Relaxed structures from a DFT study of these cases:
- bis(ethylcyclopentadienyl)ruthenium adsorbed on a full inhibitor layer of trichloro(propyl)silane (bound by Si(nPr)Cl3 → SiC3H7Cl2* + Cl*; 2.0 per nm²) on bare Cu(111)
- the reaction Ru(EtCp)2 → C14H17Ru* + H* (by C-H scission; Ru(EtCp)2 = bis(ethylcyclopentadienyl)ruthenium) at a full inhibitor layer of trichloro(propyl)silane (bound by Si(nPr)Cl3 → SiC3H7Cl2* + Cl*; 2.0 per nm²) on bare Cu(111)
- the reaction Ru(EtCp)2 → Ru(EtCp)* + EtCp* (Ru(EtCp)2 = bis(ethylcyclopentadienyl)ruthenium) at a full inhibitor layer of trichloro(propyl)silane (bound by Si(nPr)Cl3 → SiC3H7Cl2* + Cl*; 2.0 per nm²) on bare Cu(111)
- the reaction [Cl]* + Ru(EtCp)2 → EtCp* + [Cl]Ru(EtCp) (Ru(EtCp)2 = bis(ethylcyclopentadienyl)ruthenium) at a full inhibitor layer of trichloro(propyl)silane (bound by Si(nPr)Cl3 → SiC3H7Cl2* + Cl*; 2.0 per nm²) on bare Cu(111)
- bis(ethylcyclopentadienyl)ruthenium adsorbed on a full inhibitor layer of trichloro(propyl)silane (bound by Si(nPr)Cl3 → SiC3H7Cl2* + Cl*; 2.0 per nm²), less one molecule per cell, on bare Cu(111)
- the reaction Ru(EtCp)2 → Ru(EtCp)* + EtCp* (Ru(EtCp)2 = bis(ethylcyclopentadienyl)ruthenium) at a full inhibitor layer of trichloro(propyl)silane (bound by Si(nPr)Cl3 → SiC3H7Cl2* + Cl*; 2.0 per nm²), less one molecule per cell, on bare Cu(111)
- the reaction Ru(EtCp)2 → C14H17Ru* + H* (by C-H scission; Ru(EtCp)2 = bis(ethylcyclopentadienyl)ruthenium) at a full inhibitor layer of trichloro(propyl)silane (bound by Si(nPr)Cl3 → SiC3H7Cl2* + Cl*; 2.0 per nm²), less one molecule per cell, on bare Cu(111)
- the reaction [Cl]* + Ru(EtCp)2 → EtCp* + [Cl]Ru(EtCp) (Ru(EtCp)2 = bis(ethylcyclopentadienyl)ruthenium) at a full inhibitor layer of trichloro(propyl)silane (bound by Si(nPr)Cl3 → SiC3H7Cl2* + Cl*; 2.0 per nm²), less one molecule per cell, on bare Cu(111)

They can include metastable forms and reference structures, such as a clean host or a free molecule. Learned potentials proposed many of the starting structures, and made any amorphous part.

A slab (C23Cl9Cu108H39RuSi3), relaxed in r2SCAN+rVV10 with the first 54 atoms held:
183
Lattice="13.0813 0 0 -6.5407 11.3288 0 0 0 30" pbc="T T F"
Cu 2.907 0 6
Cu 7.267 0 6
Cu 11.628 0 6
Cu 0.727 1.259 6
Cu 5.087 1.259 6
Cu 9.448 1.259 6
Cu -1.454 2.518 6
Cu 2.907 2.518 6
Cu 7.267 2.518 6
Cu 0.727 3.776 6
Cu 5.087 3.776 6
Cu 9.448 3.776 6
Cu -1.454 5.035 6
Cu 2.907 5.035 6
Cu 7.267 5.035 6
Cu -3.634 6.294 6
Cu 0.727 6.294 6
Cu 5.087 6.294 6
Cu -1.454 7.553 6
Cu 2.907 7.553 6
Cu 7.267 7.553 6
Cu -3.634 8.811 6
Cu 0.727 8.811 6
Cu 5.087 8.811 6
Cu -5.814 10.07 6
Cu -1.453 10.07 6
Cu 2.907 10.07 6
Cu 1.454 0 8.056
Cu 5.814 0 8.056
Cu 10.174 0 8.056
Cu -0.727 1.259 8.056
Cu 3.634 1.259 8.056
Cu 7.994 1.259 8.056
Cu 1.454 2.518 8.056
Cu 5.814 2.518 8.056
Cu 10.174 2.518 8.056
Cu -0.727 3.776 8.056
Cu 3.634 3.776 8.056
Cu 7.994 3.776 8.056
Cu -2.907 5.035 8.056
Cu 1.454 5.035 8.056
Cu 5.814 5.035 8.056
Cu -0.727 6.294 8.056
Cu 3.634 6.294 8.056
Cu 7.994 6.294 8.056
Cu -2.907 7.553 8.056
Cu 1.454 7.553 8.056
Cu 5.814 7.553 8.056
Cu -5.087 8.811 8.056
Cu -0.727 8.811 8.056
Cu 3.634 8.811 8.056
Cu -2.907 10.07 8.056
Cu 1.454 10.07 8.056
Cu 5.814 10.07 8.056
Cu 2.19 1.24 10.101
Cu 6.553 1.249 10.107
Cu 10.899 1.252 10.104
Cu -0.02 2.51 10.099
Cu 4.346 2.499 10.11
Cu 8.72 2.502 10.106
Cu 2.161 3.749 10.139
Cu 6.523 3.769 10.06
Cu 10.889 3.75 10.138
Cu -0.005 5.038 10.073
Cu 4.339 5.014 10.105
Cu 8.714 5.025 10.114
Cu -2.193 6.272 10.108
Cu 2.185 6.255 10.078
Cu 6.543 6.284 10.101
Cu -0.009 7.547 10.081
Cu 4.35 7.556 10.096
Cu 8.719 7.551 10.097
Cu -2.195 8.818 10.133
Cu 2.17 8.814 10.083
Cu 6.524 8.799 10.137
Cu -4.377 10.046 10.1
Cu -0.003 10.047 10.117
Cu 4.357 10.072 10.093
Cu -2.162 11.31 10.083
Cu 2.185 11.311 10.146
Cu 6.528 11.312 10.107
Cu 7.278 0.018 12.146
Cu 11.637 0.002 12.139
Cu 0.751 1.265 12.081
Cu 5.095 1.268 12.101
Cu 7.25 2.547 12.142
Cu 0.673 3.782 12.146
Cu 5.066 3.754 12.124
Cu -1.451 5.026 12.147
Cu 7.226 4.993 12.124
Cu 0.722 6.272 12.111
Cu 5.062 6.27 12.072
Cu 9.44 6.268 12.145
Cu -1.468 7.526 12.089
Cu 2.898 7.499 12.099
Cu 7.203 7.542 12.13
Cu -5.825 10.093 12.149
Cu -3.579 11.276 12.095
Cu 9.412 1.267 12.154
Cu -1.447 2.53 12.192
Cu 2.901 2.485 12.205
Cu 9.425 3.795 12.187
Cu 2.909 4.989 12.189
Cu -3.631 8.811 12.19
Cu 0.733 8.767 12.175
Cu 5.047 8.833 12.204
Cu 2.95 10.015 12.16
Cu -1.455 10.058 12.199
H 1.489 7.493 13.034
Cl 10.815 1.264 14.021
Cl 8.574 7.496 13.987
C 4.158 9.278 14.027
Cl 0.154 10.132 14.049
H 4.16 7.094 14.168
H 3.11 9.581 14.208
Si 7.393 3.412 14.275
Si 0.384 4.498 14.309
Si -3.615 11.238 14.343
H 4.75 10.082 14.462
Cl 3.079 2.006 14.803
Cl 2.364 5.161 14.796
C 4.448 7.973 14.779
Cl -5.669 10.807 14.798
Cl 6.008 4.93 14.86
Cl -0.806 6.196 14.851
H 5.529 7.875 14.922
Cl 9.23 4.185 14.991
H 5.957 1.73 15.207
H -2.134 8.629 15.175
H 7.623 1.189 15.26
H 0.329 2.315 15.42
C 6.973 2.043 15.481
H -1.141 3.233 15.684
C -0.047 3.308 15.691
H 1.663 8.539 15.675
C -2.67 10.61 15.833
H -1.688 11.09 15.756
C 3.751 7.828 16.092
C -2.497 9.118 16.083
H -3.466 8.667 16.31
C 2.371 8.101 16.363
H 9.463 0.526 16.746
H -3.17 11.086 16.688
H 5.519 11.174 16.738
C 7.037 2.412 16.965
H -0.525 9.241 16.968
H 6.557 3.38 17.135
C 0.455 3.713 17.078
H 1.543 3.815 17.064
C -1.517 8.857 17.222
H 8.082 2.528 17.264
H 0.056 4.699 17.34
C 4.303 7.206 17.26
H 5.321 6.859 17.361
H -1.424 7.788 17.421
H 7.01 8.79 17.505
C 9.987 0.039 17.554
H 6.747 0.358 17.609
H 5.279 1.335 17.631
H -5.37 10.402 17.576
C 4.829 11.002 17.55
C 2.078 7.653 17.685
C 6.354 1.354 17.826
Ru 3.609 9.207 17.774
H 0.491 1.712 17.911
C 0.056 2.69 18.137
H -1.841 9.351 18.142
H -1.028 2.56 18.179
C 3.272 7.101 18.241
H 1.12 7.722 18.178
C 7.449 9.53 18.178
H -4.709 9.119 18.591
C 5.141 10.382 18.804
C 2.896 10.981 18.816
H 6.498 1.554 18.89
H 0.403 2.993 19.127
H 1.875 11.119 19.135
H 3.376 6.68 19.23
C 6.476 9.905 19.287
C 3.937 10.373 19.579
H -6.157 10.692 19.906
H 6.318 9.051 19.952
H 3.842 9.971 20.577

A slab (C9Cl9Cu108H21Si3), relaxed in r2SCAN+rVV10 with the first 54 atoms held:
150
Lattice="13.0813 0 0 -6.5407 11.3288 0 0 0 25" pbc="T T F"
Cu 2.907 0 6
Cu 7.267 0 6
Cu 11.628 0 6
Cu 0.727 1.259 6
Cu 5.087 1.259 6
Cu 9.448 1.259 6
Cu -1.454 2.518 6
Cu 2.907 2.518 6
Cu 7.267 2.518 6
Cu 0.727 3.776 6
Cu 5.087 3.776 6
Cu 9.448 3.776 6
Cu -1.454 5.035 6
Cu 2.907 5.035 6
Cu 7.267 5.035 6
Cu -3.634 6.294 6
Cu 0.727 6.294 6
Cu 5.087 6.294 6
Cu -1.454 7.553 6
Cu 2.907 7.553 6
Cu 7.267 7.553 6
Cu -3.634 8.811 6
Cu 0.727 8.811 6
Cu 5.087 8.811 6
Cu -5.814 10.07 6
Cu -1.453 10.07 6
Cu 2.907 10.07 6
Cu 1.454 0 8.056
Cu 5.814 0 8.056
Cu 10.174 0 8.056
Cu -0.727 1.259 8.056
Cu 3.634 1.259 8.056
Cu 7.994 1.259 8.056
Cu 1.454 2.518 8.056
Cu 5.814 2.518 8.056
Cu 10.174 2.518 8.056
Cu -0.727 3.776 8.056
Cu 3.634 3.776 8.056
Cu 7.994 3.776 8.056
Cu -2.907 5.035 8.056
Cu 1.454 5.035 8.056
Cu 5.814 5.035 8.056
Cu -0.727 6.294 8.056
Cu 3.634 6.294 8.056
Cu 7.994 6.294 8.056
Cu -2.907 7.553 8.056
Cu 1.454 7.553 8.056
Cu 5.814 7.553 8.056
Cu -5.087 8.811 8.056
Cu -0.727 8.811 8.056
Cu 3.634 8.811 8.056
Cu -2.907 10.07 8.056
Cu 1.454 10.07 8.056
Cu 5.814 10.07 8.056
Cu 6.522 3.767 10.049
Cu -0.017 5.022 10.037
Cu 2.187 1.249 10.108
Cu 6.54 1.248 10.112
Cu 10.894 1.245 10.102
Cu -0.015 2.512 10.124
Cu 4.343 2.498 10.112
Cu 8.718 2.507 10.117
Cu 10.885 3.746 10.139
Cu 2.168 3.753 10.129
Cu 4.349 5.018 10.103
Cu 8.714 5.026 10.113
Cu -2.193 6.282 10.116
Cu 2.176 6.27 10.081
Cu 6.542 6.285 10.11
Cu -0.01 7.541 10.111
Cu 4.355 7.54 10.076
Cu 8.716 7.551 10.098
Cu 2.161 8.798 10.09
Cu 6.546 8.796 10.104
Cu -4.362 10.058 10.111
Cu -0.009 10.058 10.098
Cu 4.36 10.069 10.088
Cu -2.172 11.305 10.097
Cu 2.169 11.327 10.113
Cu 6.531 11.319 10.107
Cu -2.19 8.806 10.152
Cu 7.257 0.025 12.148
Cu 0.742 1.252 12.108
Cu 5.075 1.265 12.114
Cu 9.403 1.254 12.149
Cu 7.227 2.546 12.136
Cu 5.061 3.766 12.119
Cu -1.449 5.004 12.119
Cu 7.218 4.99 12.112
Cu 0.736 6.238 12.078
Cu 5.056 6.285 12.113
Cu 9.435 6.278 12.138
Cu 2.916 7.526 12.106
Cu 7.202 7.541 12.15
Cu 0.756 8.753 12.139
Cu 5.065 8.781 12.108
Cu 2.917 10.019 12.082
Cu 7.245 10.074 12.122
Cu -3.601 11.308 12.142
Cu 2.887 2.525 12.22
Cu 11.632 2.495 12.188
Cu 0.689 3.799 12.161
Cu 9.433 3.79 12.2
Cu 2.91 5.03 12.153
Cu -1.443 7.513 12.155
Cu -3.628 8.824 12.185
Cu -1.452 10.061 12.192
Cu 5.084 11.272 12.152
Cl 10.799 1.092 14.018
Cl 8.595 7.566 13.988
Cl 0.244 10.013 14.023
Si 7.345 3.482 14.245
Si 0.403 5.026 14.206
Si 2.897 0.293 14.376
Cl -0.993 6.594 14.718
Cl 3.112 2.412 14.77
Cl 9.279 4.222 14.795
Cl 6.041 5.01 14.938
Cl 2.23 5.824 14.952
Cl -5.627 11.214 15.003
H 7.676 1.24 15.13
H 0.346 2.742 15.095
H -1.187 3.565 15.24
H -2.321 8.944 15.174
H 6.022 1.797 15.324
C -0.11 3.686 15.409
C 7.07 2.089 15.464
H -1.57 11.312 15.6
C -2.597 10.984 15.791
C -2.619 9.488 16.074
H -3.64 9.169 16.301
H 3.592 0.218 16.666
C 7.349 2.405 16.934
C 0.173 3.95 16.886
H 1.253 4.003 17.044
H -0.652 9.363 16.973
H 8.407 2.651 17.055
H 6.785 3.292 17.238
H -0.231 4.925 17.177
C -1.687 9.116 17.221
H -1.734 8.046 17.434
H 7.531 0.328 17.535
H -0.03 1.876 17.482
H -1.513 2.815 17.645
H 5.921 1.005 17.775
C 6.988 1.228 17.834
C -0.427 2.855 17.761
H -1.952 9.656 18.133
H -0.205 3.024 18.816
H 7.231 1.439 18.876

A slab (C9Cl9Cu108H21Si3), relaxed in r2SCAN+rVV10 with the first 54 atoms held:
150
Lattice="13.0813 0 0 -6.5407 11.3288 0 0 0 25" pbc="T T F"
Cu 2.907 0 6
Cu 7.267 0 6
Cu 11.628 0 6
Cu 0.727 1.259 6
Cu 5.087 1.259 6
Cu 9.448 1.259 6
Cu -1.454 2.518 6
Cu 2.907 2.518 6
Cu 7.267 2.518 6
Cu 0.727 3.776 6
Cu 5.087 3.776 6
Cu 9.448 3.776 6
Cu -1.454 5.035 6
Cu 2.907 5.035 6
Cu 7.267 5.035 6
Cu -3.634 6.294 6
Cu 0.727 6.294 6
Cu 5.087 6.294 6
Cu -1.454 7.553 6
Cu 2.907 7.553 6
Cu 7.267 7.553 6
Cu -3.634 8.811 6
Cu 0.727 8.811 6
Cu 5.087 8.811 6
Cu -5.814 10.07 6
Cu -1.453 10.07 6
Cu 2.907 10.07 6
Cu 1.454 0 8.056
Cu 5.814 0 8.056
Cu 10.174 0 8.056
Cu -0.727 1.259 8.056
Cu 3.634 1.259 8.056
Cu 7.994 1.259 8.056
Cu 1.454 2.518 8.056
Cu 5.814 2.518 8.056
Cu 10.174 2.518 8.056
Cu -0.727 3.776 8.056
Cu 3.634 3.776 8.056
Cu 7.994 3.776 8.056
Cu -2.907 5.035 8.056
Cu 1.454 5.035 8.056
Cu 5.814 5.035 8.056
Cu -0.727 6.294 8.056
Cu 3.634 6.294 8.056
Cu 7.994 6.294 8.056
Cu -2.907 7.553 8.056
Cu 1.454 7.553 8.056
Cu 5.814 7.553 8.056
Cu -5.087 8.811 8.056
Cu -0.727 8.811 8.056
Cu 3.634 8.811 8.056
Cu -2.907 10.07 8.056
Cu 1.454 10.07 8.056
Cu 5.814 10.07 8.056
Cu 4.358 0.003 10.071
Cu 2.179 1.233 10.09
Cu 6.522 1.244 10.131
Cu 10.886 1.234 10.136
Cu 0.01 2.517 10.086
Cu 4.366 2.509 10.129
Cu 8.712 2.498 10.088
Cu -2.171 3.761 10.084
Cu 2.178 3.774 10.086
Cu 6.539 3.757 10.115
Cu -0.01 5.026 10.066
Cu 4.347 5.024 10.116
Cu 8.705 5.029 10.114
Cu -2.189 6.273 10.109
Cu 2.176 6.279 10.102
Cu 6.534 6.288 10.112
Cu 0 7.532 10.085
Cu 4.363 7.532 10.109
Cu 8.717 7.537 10.103
Cu -2.196 8.801 10.101
Cu 2.181 8.807 10.089
Cu 6.527 8.786 10.112
Cu -4.359 10.042 10.105
Cu -0.013 10.075 10.126
Cu 4.352 10.074 10.087
Cu 2.176 11.31 10.123
Cu 6.517 11.312 10.104
Cu 0.73 1.261 12.094
Cu -1.429 2.517 12.108
Cu 2.857 2.508 12.099
Cu 7.257 2.516 12.134
Cu 5.037 3.738 12.149
Cu 0.71 3.785 12.131
Cu 9.495 3.76 12.082
Cu 7.321 5.016 12.133
Cu 0.71 6.269 12.131
Cu -1.423 7.549 12.093
Cu 2.885 7.531 12.118
Cu 0.709 8.782 12.104
Cu 5.053 8.823 12.148
Cu 7.254 10.08 12.1
Cu -3.641 11.301 12.134
Cu 11.64 -0.001 12.221
Cu 5.034 1.234 12.203
Cu 9.49 1.253 12.158
Cu -1.443 5.007 12.152
Cu 2.872 5.023 12.174
Cu -3.59 6.251 12.156
Cu 5.061 6.318 12.161
Cu 7.245 7.583 12.154
Cu -3.615 8.798 12.18
Cu 2.912 10.019 12.151
Cu -1.493 10.077 12.16
Cu 0.705 11.265 12.18
Cl 8.042 1.336 13.98
Cl 5.923 4.933 13.967
Cl 8.754 7.432 14.021
Si -2.446 10.98 14.218
Si 0.801 4.639 14.264
Si 4.483 9.468 14.278
Cl 11.567 0.167 14.774
Cl 4.659 1.628 14.823
Cl 2.6 5.608 14.881
Cl -0.721 5.938 14.99
H 5.471 7.408 15.037
Cl 2.483 9.382 14.974
H -0.386 10.016 15.049
Cl -4.426 10.901 14.997
H 1.531 2.49 15.091
H -0.215 2.622 15.137
H -1.682 8.833 15.072
C -1.434 9.867 15.339
C 0.71 3.15 15.399
H 6.496 8.775 15.41
C 5.463 8.411 15.48
C -1.608 10.091 16.843
C 0.77 3.414 16.904
C 5.007 8.327 16.94
H 3.985 7.939 16.979
H 1.68 3.972 17.143
H -2.655 9.939 17.116
H -1.368 11.13 17.088
H -0.071 4.049 17.197
H 4.363 10.369 17.342
H 5.638 7.579 17.433
H -0.969 8.107 17.447
H 0.334 9.293 17.392
H -0.163 1.537 17.47
H 1.598 1.485 17.453
C -0.719 9.15 17.649
H 6.084 10.09 17.612
C 0.738 2.112 17.698
C 5.091 9.641 17.707
H -0.833 9.326 18.721
H 0.753 2.306 18.773
H 4.894 9.481 18.769

A slab (C16Cl8Cu108H30Si3), relaxed in r2SCAN+rVV10 with the first 54 atoms held:
165
Lattice="13.0813 0 0 -6.5407 11.3288 0 0 0 30" pbc="T T F"
Cu 2.907 0 6
Cu 7.267 0 6
Cu 11.628 0 6
Cu 0.727 1.259 6
Cu 5.087 1.259 6
Cu 9.448 1.259 6
Cu -1.454 2.518 6
Cu 2.907 2.518 6
Cu 7.267 2.518 6
Cu 0.727 3.776 6
Cu 5.087 3.776 6
Cu 9.448 3.776 6
Cu -1.454 5.035 6
Cu 2.907 5.035 6
Cu 7.267 5.035 6
Cu -3.634 6.294 6
Cu 0.727 6.294 6
Cu 5.087 6.294 6
Cu -1.454 7.553 6
Cu 2.907 7.553 6
Cu 7.267 7.553 6
Cu -3.634 8.811 6
Cu 0.727 8.811 6
Cu 5.087 8.811 6
Cu -5.814 10.07 6
Cu -1.453 10.07 6
Cu 2.907 10.07 6
Cu 1.454 0 8.056
Cu 5.814 0 8.056
Cu 10.174 0 8.056
Cu -0.727 1.259 8.056
Cu 3.634 1.259 8.056
Cu 7.994 1.259 8.056
Cu 1.454 2.518 8.056
Cu 5.814 2.518 8.056
Cu 10.174 2.518 8.056
Cu -0.727 3.776 8.056
Cu 3.634 3.776 8.056
Cu 7.994 3.776 8.056
Cu -2.907 5.035 8.056
Cu 1.454 5.035 8.056
Cu 5.814 5.035 8.056
Cu -0.727 6.294 8.056
Cu 3.634 6.294 8.056
Cu 7.994 6.294 8.056
Cu -2.907 7.553 8.056
Cu 1.454 7.553 8.056
Cu 5.814 7.553 8.056
Cu -5.087 8.811 8.056
Cu -0.727 8.811 8.056
Cu 3.634 8.811 8.056
Cu -2.907 10.07 8.056
Cu 1.454 10.07 8.056
Cu 5.814 10.07 8.056
Cu 8.724 0.004 10.128
Cu 2.183 1.234 10.088
Cu 6.539 1.254 10.094
Cu 10.89 1.254 10.116
Cu -0.019 2.516 10.096
Cu 4.369 2.495 10.116
Cu 2.186 3.764 10.071
Cu 6.535 3.762 10.091
Cu 10.873 3.753 10.126
Cu -0.003 5.029 10.115
Cu 4.335 5.021 10.126
Cu -2.183 6.287 10.094
Cu 2.168 6.277 10.107
Cu 6.522 6.279 10.087
Cu -0.004 7.525 10.124
Cu 4.357 7.521 10.108
Cu 8.715 7.542 10.088
Cu -2.184 8.806 10.099
Cu 2.189 8.795 10.084
Cu 6.524 8.806 10.075
Cu -4.363 10.059 10.137
Cu -0.001 10.063 10.072
Cu 4.352 10.057 10.097
Cu -2.201 11.316 10.08
Cu 6.521 11.313 10.08
Cu 8.742 2.524 10.153
Cu 8.725 5.025 10.156
Cu 0.733 1.247 12.062
Cu 2.889 2.488 12.1
Cu 7.274 2.48 12.115
Cu 0.742 3.744 12.106
Cu 5.029 3.675 12.128
Cu -1.453 5.007 12.103
Cu 7.282 5.051 12.105
Cu -3.64 6.32 12.139
Cu 2.885 7.534 12.132
Cu -1.416 7.568 12.133
Cu 7.236 7.575 12.074
Cu -3.662 8.845 12.146
Cu 0.746 8.815 12.088
Cu 5.059 8.766 12.14
Cu 2.895 10.036 12.138
Cu -1.425 10.09 12.1
Cu 7.244 10.064 12.122
Cu 0.732 11.306 12.135
Cu 5.084 11.292 12.111
Cu 2.893 0.004 12.206
Cu 5.106 1.19 12.178
Cu 9.448 1.222 12.224
Cu -1.436 2.495 12.161
Cu 2.837 5.014 12.197
Cu 0.713 6.284 12.226
Cu 5.039 6.3 12.17
Cu 9.42 3.836 12.307
Cl 5.853 4.854 13.889
Cl -2.846 7.662 14.013
C 11.145 2.426 14.223
Si 5.013 0.238 14.297
C 9.945 1.635 14.301
H -0.95 2.047 14.447
C 10.77 3.795 14.382
Si 1.994 5.033 14.359
Si 5.206 9.006 14.371
H 9.921 0.58 14.547
C 8.863 2.536 14.517
H 0.867 2.859 14.561
C 9.365 3.864 14.621
H -1.612 4.603 14.567
H -0.456 9.359 14.619
Cl 6.196 10.929 14.616
H 8.454 5.834 14.724
H 7.847 2.249 14.762
Cl 0.317 6.349 14.76
Cl -3.563 11.1 14.797
H 2.468 2.86 15.245
C 1.529 3.431 15.226
C -0.487 10.288 15.203
H 0.535 10.695 15.16
H 6.046 6.921 15.251
H 7.258 8.188 15.311
Cl 3.345 9.395 15.29
C 8.673 4.975 15.362
Cl 5.278 1.941 15.515
C 6.21 7.957 15.557
H 7.71 4.596 15.705
Cl 3.356 5.881 15.702
H -2.64 5.885 16.262
C 0.938 3.537 16.631
H -0.033 4.041 16.583
C 9.493 5.439 16.567
H -1.823 9.417 16.64
C -0.892 9.991 16.649
H 0.099 1.534 16.718
H 0.45 8.295 16.879
H 8.938 6.195 17.126
C 5.963 8.086 17.065
H 1.583 4.171 17.246
H 9.709 4.605 17.238
H -1.107 10.925 17.176
H 1.74 1.652 17.347
C 0.779 2.17 17.288
H 4.916 7.853 17.276
H 5.636 10.222 17.323
C 0.194 9.223 17.396
H 7.331 9.745 17.389
H 1.107 9.817 17.471
H 6.551 7.306 17.561
C 6.317 9.441 17.664
H 0.38 2.262 18.3
H -0.128 8.971 18.408
H 6.259 9.404 18.753

A molecule (C7ClH9Ru), relaxed in r2SCAN+rVV10:
18
C7ClH9Ru
Cl -0.265 2.507 -2.254
Ru -0.698 0.442 -1.489
C 0.548 -0.989 -0.629
C -0.209 -0.31 0.392
C 0.319 0.501 1.528
C 1.619 1.234 1.219
C -1.599 -0.572 0.117
C -1.691 -1.399 -1.042
C -0.369 -1.653 -1.507
H 1.622 -0.97 -0.739
H -0.452 1.215 1.827
H 0.465 -0.17 2.384
H 1.49 1.897 0.363
H 2.427 0.537 0.992
H 1.932 1.832 2.076
H -2.43 -0.169 0.676
H -2.603 -1.723 -1.52
H -0.105 -2.21 -2.393

A slab (C20Cl6Cu108H32RuSi2), relaxed in r2SCAN+rVV10 with the first 54 atoms held:
169
Lattice="13.0813 0 0 -6.5407 11.3288 0 0 0 27.5" pbc="T T F"
Cu 2.907 0 6
Cu 7.267 0 6
Cu 11.628 0 6
Cu 0.727 1.259 6
Cu 5.087 1.259 6
Cu 9.448 1.259 6
Cu -1.454 2.518 6
Cu 2.907 2.518 6
Cu 7.267 2.518 6
Cu 0.727 3.776 6
Cu 5.087 3.776 6
Cu 9.448 3.776 6
Cu -1.454 5.035 6
Cu 2.907 5.035 6
Cu 7.267 5.035 6
Cu -3.634 6.294 6
Cu 0.727 6.294 6
Cu 5.087 6.294 6
Cu -1.454 7.553 6
Cu 2.907 7.553 6
Cu 7.267 7.553 6
Cu -3.634 8.811 6
Cu 0.727 8.811 6
Cu 5.087 8.811 6
Cu -5.814 10.07 6
Cu -1.453 10.07 6
Cu 2.907 10.07 6
Cu 1.454 0 8.055
Cu 5.814 0 8.055
Cu 10.174 0 8.055
Cu -0.727 1.259 8.055
Cu 3.634 1.259 8.055
Cu 7.994 1.259 8.055
Cu 1.454 2.518 8.055
Cu 5.814 2.518 8.055
Cu 10.174 2.518 8.055
Cu -0.727 3.776 8.055
Cu 3.634 3.776 8.055
Cu 7.994 3.776 8.055
Cu -2.907 5.035 8.055
Cu 1.454 5.035 8.055
Cu 5.814 5.035 8.055
Cu -0.727 6.294 8.055
Cu 3.634 6.294 8.055
Cu 7.994 6.294 8.055
Cu -2.907 7.553 8.055
Cu 1.454 7.553 8.055
Cu 5.814 7.553 8.055
Cu -5.087 8.811 8.055
Cu -0.727 8.811 8.055
Cu 3.634 8.811 8.055
Cu -2.907 10.07 8.055
Cu 1.454 10.07 8.055
Cu 5.814 10.07 8.055
Cu 2.174 1.25 10.073
Cu 6.536 1.248 10.111
Cu 10.897 1.247 10.098
Cu -0.015 2.519 10.104
Cu 4.359 2.501 10.095
Cu 8.718 2.491 10.113
Cu 2.166 3.767 10.088
Cu 6.538 3.761 10.092
Cu 10.905 3.763 10.119
Cu -0.013 5.035 10.085
Cu 4.356 5.024 10.081
Cu 8.71 5.024 10.08
Cu -2.181 6.282 10.12
Cu 2.163 6.273 10.102
Cu 6.539 6.292 10.092
Cu -0.015 7.527 10.126
Cu 4.37 7.542 10.1
Cu 8.711 7.553 10.103
Cu -2.193 8.797 10.094
Cu 2.178 8.795 10.077
Cu 6.528 8.808 10.097
Cu -4.374 10.045 10.119
Cu -0.019 10.056 10.104
Cu 4.367 10.057 10.125
Cu -2.174 11.31 10.111
Cu 2.18 11.325 10.112
Cu 6.531 11.307 10.118
Cu 2.895 0.019 12.089
Cu 0.755 1.264 12.083
Cu -1.435 2.524 12.149
Cu 2.898 2.517 12.116
Cu 0.729 3.802 12.148
Cu 5.079 3.769 12.109
Cu 9.409 3.779 12.101
Cu 2.928 5.013 12.116
Cu 7.247 5.027 12.132
Cu 5.079 6.25 12.121
Cu 9.407 6.254 12.093
Cu 2.904 7.528 12.101
Cu 0.75 8.796 12.096
Cu 2.882 10.031 12.108
Cu -1.456 10.071 12.149
Cu 0.719 11.302 12.145
Cu 5.083 11.284 12.148
Cu 9.409 1.246 12.174
Cu 5.077 1.261 12.151
Cu 7.252 2.524 12.152
Cu -1.462 5.022 12.189
Cu 0.744 6.272 12.2
Cu -1.447 7.519 12.151
Cu 7.237 7.539 12.152
Cu -3.666 8.785 12.158
Cu 5.067 8.772 12.187
Cu 7.261 10.056 12.198
Cl 11.016 1.262 14.008
Cl -2.23 8.715 14.037
Si 0.186 4.721 14.226
Si 6.875 8.336 14.264
H 4.689 1.358 14.418
H 2.386 2.524 14.403
C 5.742 1.26 14.673
H 7.758 5.355 14.768
Cl -5.629 10.329 14.844
H -0.514 10.363 14.842
H 2.869 10.459 14.815
C 6.442 0.028 14.919
H 6.427 3.392 14.893
Cl -1.86 4.95 14.858
Cl 0.977 6.589 14.922
Cl 4.833 8.306 14.909
C 6.649 2.338 14.969
H 3.326 4.748 14.967
C 7.765 0.335 15.38
C 7.887 1.763 15.402
H 0.063 2.619 15.379
C 2.204 2.936 15.413
C 0.769 3.45 15.492
H -4.284 7.474 15.508
H 6.276 5.722 15.639
C 7.715 7.335 15.615
H 8.768 2.318 15.684
C 3.268 3.973 15.739
C 7.365 5.851 15.669
C 2.263 10.643 15.714
H 4.252 3.507 15.824
H 1.759 9.695 15.931
H 2.299 2.075 16.085
H 0.577 3.901 16.474
H 7.419 7.828 16.55
H 10.241 0.637 16.662
H 3.051 4.476 16.686
Ru 6.278 1.149 16.766
C 7.929 5.178 16.916
H 9.02 5.247 16.936
H -3.019 10.474 16.9
C 3.179 11.03 16.867
H 7.651 4.123 16.965
H 3.935 10.26 17.03
H -1.743 9.407 17.449
H 3.608 1.807 17.751
H 7.55 5.666 17.818
C -2.399 10.223 17.766
H 2.603 11.159 17.786
C 4.978 0.079 18.135
C 4.57 1.452 18.088
C 5.65 2.268 18.54
C 6.319 0.06 18.642
H 5.647 3.346 18.607
H -3.88 8.888 18.623
H 0.373 10.5 18.796
C 6.735 1.406 18.884
C -3.291 9.758 18.919
H -3.981 10.548 19.22
H 7.699 1.718 19.257
H -2.694 9.486 19.791
